Relaxed point defects in VAu3Te4 (P-43m)

Each is one defect in a periodic cell, named by the atoms that it adds and removes. Nearby atoms may have rearranged, and its site needn't be the most stable one. Unless it was free, the lattice is the bulk crystal's, which may come from another functional.

One interstitial H atom (Au18HTe24V6, charge +1), relaxed in r2SCAN+rVV10:
49
Lattice="-6.1762 -6.1762 6.1762 -6.1762 6.1762 6.1762 -6.1762 0 -12.3525" pbc="T T T"
Te -7.753 -1.499 -10.771
Au -6.234 0.036 -9.223
Te -10.725 -1.262 -7.793
Te -7.722 1.595 -7.67
Te -10.853 4.671 -7.664
V -6.186 0.002 -6.161
Au -12.384 3.125 -6.114
Au -9.229 0.108 -6.05
Te -7.718 -1.57 -4.653
Te -10.808 -4.648 -4.561
Te -4.626 1.498 -4.6
Te -10.877 1.558 -4.56
Au -12.361 -0.151 -3.108
Au -6.172 -0.068 -3.085
Te -13.919 1.433 -1.592
Te -7.729 1.495 -1.568
Te -7.691 -4.624 -1.501
Te -10.793 -1.576 -1.508
Te -4.635 -1.55 -1.491
Te -10.838 4.662 -1.548
Au -12.406 3.053 -0.091
Au -6.218 3.087 -0.059
Au -9.27 -6.166 -0.017
V -12.372 -0.044 0.005
Au -9.273 0.008 0.012
V -6.198 -0.001 0.009
V -0.03 0.008 0.031
Au -12.321 -3.089 0.071
Au -6.136 -3.112 0.087
Au -15.44 -0.01 0.073
Au -3.136 0.024 0.056
Te -10.853 1.546 1.503
Te -4.681 1.592 1.539
Te -7.758 4.598 1.507
Te -13.893 -1.555 1.589
Te -7.732 -1.534 1.553
Au -12.36 0.03 3.093
Au -6.29 0.106 3.067
Te -7.799 -4.675 4.623
Te -10.83 -1.559 4.594
Te -7.775 1.58 4.707
H -4.939 -3.878 4.898
Au -5.928 -3.131 5.905
Au -9.261 -0.102 6.163
V -12.361 -0.045 6.181
V -6.156 0.08 6.156
Te -7.56 -1.686 7.53
Te -10.793 1.434 7.746
Au -12.431 -0.06 9.256

One interstitial H atom (Au18HTe24V6, charge -1), loosely relaxed in r2SCAN+rVV10:
49
Lattice="-6.1762 -6.1762 6.1762 -6.1762 6.1762 6.1762 -6.1762 0 -12.3525" pbc="T T T"
Au -6.243 0.036 -9.241
Te -7.636 1.638 -7.626
V -6.165 -0.003 -6.216
Au -9.283 0.074 -6.203
Au -12.381 3.031 -6.135
Te -10.851 -4.679 -4.686
Te -7.7 -1.515 -4.701
Te -13.78 -1.452 -4.568
Te -10.922 1.42 -4.57
Au -6.204 0.077 -3.128
Au -12.205 -0.187 -2.524
Te -10.337 -2.005 -2.015
Te -4.631 -1.493 -1.604
Te -13.926 1.575 -1.612
Te -10.761 4.674 -1.608
Te -7.807 1.442 -1.476
Au -12.2 -2.502 -0.182
Au -9.797 -0.158 -0.181
Au -15.489 -0.062 -0.064
Au -12.271 3.149 -0.062
Au -9.303 -6.107 0.024
Au -6.159 -3.043 -0.028
V -6.161 0.005 -0.024
Au -3.111 0.034 -0.02
Au -6.26 3.042 0.007
V -12.59 0.246 0.245
H -13.535 1.191 1.199
Te -10.93 -4.535 1.424
Te -7.783 -1.459 1.398
Te -1.566 -1.513 1.529
Te -4.643 1.554 1.549
Te -7.745 4.675 1.533
Te -13.937 -1.615 1.585
Te -10.723 1.563 1.573
Au -6.23 -0.029 3.038
Au -12.256 -0.102 3.132
Te -7.713 -4.614 4.628
Te -4.623 -1.512 4.587
Te -13.826 1.487 4.636
Te -7.749 1.531 4.608
Te -4.691 4.592 4.623
Te -10.779 -1.599 4.718
V -6.177 -0.008 6.127
V -6.21 6.157 6.149
Au -6.177 -3.035 6.168
V -12.329 -0.025 6.191
Au -9.223 -0.014 6.223
Te -10.813 1.555 7.701
Au -12.351 0.016 9.255

One interstitial H atom (Au18HTe24V6, atomic moments summing to 1 μB), loosely relaxed in r2SCAN+rVV10:
49
Lattice="-6.1762 -6.1762 6.1762 -6.1762 6.1762 6.1762 -6.1762 0 -12.3525" pbc="T T T"
Te -7.772 -1.53 -10.74
Au -6.24 0.048 -9.234
Te -10.748 -1.14 -7.774
Te -10.829 4.598 -7.679
Te -7.719 1.589 -7.643
V -6.19 -0.008 -6.147
V -12.389 0.211 -6.135
Au -12.385 3.127 -6.106
Au -9.237 0.179 -5.952
Te -7.728 -1.587 -4.657
Te -10.83 -4.654 -4.631
Te -4.623 1.48 -4.584
Te -10.852 1.662 -4.455
Au -12.378 -0.185 -3.191
Au -6.165 -0.112 -3.081
Te -13.911 1.385 -1.601
Te -7.728 1.473 -1.589
Te -10.852 4.662 -1.553
Te -7.696 -4.616 -1.491
Te -10.814 -1.573 -1.526
Te -4.634 -1.568 -1.459
Au -12.422 3.038 -0.11
Au -6.205 3.079 -0.102
V -12.371 -0.051 0.009
Au -9.278 -0.007 -0.002
V -6.206 -0.009 0.017
Au -9.269 6.173 -0.015
Au -12.306 -3.093 0.087
Au -6.133 -3.133 0.128
Au -15.447 -0.056 0.057
Au -3.123 0.019 0.076
Te -10.844 1.554 1.489
Te -4.698 1.587 1.534
Te -7.758 4.564 1.493
Te -13.883 -1.559 1.605
Te -7.741 -1.534 1.567
Au -12.351 0.051 3.096
Au -6.383 0.189 3.07
Te -7.752 -4.704 4.629
Te -10.805 -1.526 4.605
H -4.845 -3.745 4.74
Te -7.872 1.686 4.692
Au -5.863 -3.102 5.793
V -12.364 -0.051 6.185
Au -9.185 -0.126 6.206
V -6.215 6.13 6.214
Te -7.562 -1.818 7.523
Te -10.79 1.39 7.76
Au -12.416 -0.125 9.269
